Relaxed point defects in LiMoN2 (R3m)

Each is one defect in a periodic cell, named by the atoms that it adds and removes. Nearby atoms may have rearranged, and its site needn't be the most stable one. Unless it was free, the lattice is the bulk crystal's, which may come from another functional.

One N vacancy (Li25Mo25N49), relaxed in r2SCAN:
99
Lattice="-7.2277 -4.1729 5.3143 0 8.3458 5.3143 -7.2277 4.1729 -5.3143" pbc="T T T"
Li -7.228 4.173 -2.59
N -8.672 3.339 -1.252
N -5.783 3.339 -1.252
N -7.228 5.841 -1.252
Mo -8.691 0.072 -0.029
Mo -5.764 0.072 -0.029
Mo -10.109 2.509 -0.023
Mo -7.228 2.524 -0.034
Mo -4.346 2.509 -0.023
Mo -11.511 4.956 -0.029
Mo -8.656 4.998 -0.034
Mo -5.799 4.998 -0.034
Mo -2.944 4.956 -0.029
Mo -10.048 7.491 -0.029
Mo -7.228 7.5 -0.023
Mo -4.408 7.491 -0.029
N -13.01 0.834 1.188
N -10.117 0.841 1.201
N -7.228 0.836 1.199
N -4.339 0.841 1.201
N -1.445 0.834 1.188
N -11.557 3.337 1.201
N -8.657 3.348 1.206
N -5.798 3.348 1.206
N -2.898 3.337 1.201
N -10.117 5.841 1.199
N -7.228 5.824 1.206
N -4.338 5.841 1.199
N -8.669 8.341 1.201
N -5.787 8.341 1.201
N -7.228 10.85 1.188
Li -7.228 2.3 2.609
Li -8.85 5.11 2.609
Li -5.605 5.11 2.609
Li -11.566 -0.002 2.727
Li -8.701 -0.01 2.725
Li -5.754 -0.01 2.725
Li -2.89 -0.002 2.727
Li -13.012 2.504 2.727
Li -10.131 2.496 2.695
Li -4.324 2.496 2.695
Li -1.443 2.504 2.727
Li -11.587 4.989 2.725
Li -2.868 4.989 2.725
Li -10.114 7.54 2.725
Li -7.228 7.526 2.695
Li -4.342 7.54 2.725
Li -8.675 10.017 2.727
Li -5.781 10.017 2.727
N -10.119 -0.836 4.059
N -7.228 -0.797 4.076
N -4.337 -0.836 4.059
N -11.557 1.674 4.057
N -8.672 1.69 4.057
N -5.783 1.69 4.057
N -2.899 1.674 4.057
N -13.011 4.174 4.059
N -10.1 4.163 4.057
N -4.356 4.163 4.057
N -1.444 4.174 4.059
N -11.532 6.658 4.076
N -8.655 6.665 4.057
N -5.8 6.665 4.057
N -2.924 6.658 4.076
N -10.12 9.181 4.059
N -7.228 9.172 4.057
N -4.335 9.181 4.059
Mo -8.679 -1.671 5.303
Mo -5.777 -1.671 5.303
Mo -7.228 0.835 5.305
Mo -8.857 3.232 5.303
Mo -5.599 3.232 5.303
Mo -13.014 5.838 5.303
Mo -10.118 5.842 5.305
Mo -4.337 5.842 5.305
Mo -1.441 5.838 5.303
Mo -7.228 6.054 5.303
Mo -11.563 8.351 5.303
Mo -2.892 8.351 5.303
N -7.228 4.173 5.371
N -7.228 -0.815 6.513
N -8.689 1.686 6.529
N -5.766 1.686 6.529
N -10.112 4.15 6.529
N -4.343 4.15 6.529
N -11.547 6.667 6.513
N -8.65 6.682 6.529
N -5.805 6.682 6.529
N -2.908 6.667 6.513
Li -7.228 0.818 8.078
Li -10.133 5.851 8.078
Li -4.322 5.851 8.078
Li -8.81 3.259 8.163
Li -5.646 3.259 8.163
Li -7.228 6 8.163
N -7.228 2.504 9.363
N -8.673 5.007 9.363
N -5.783 5.007 9.363
Mo -7.228 4.173 10.604
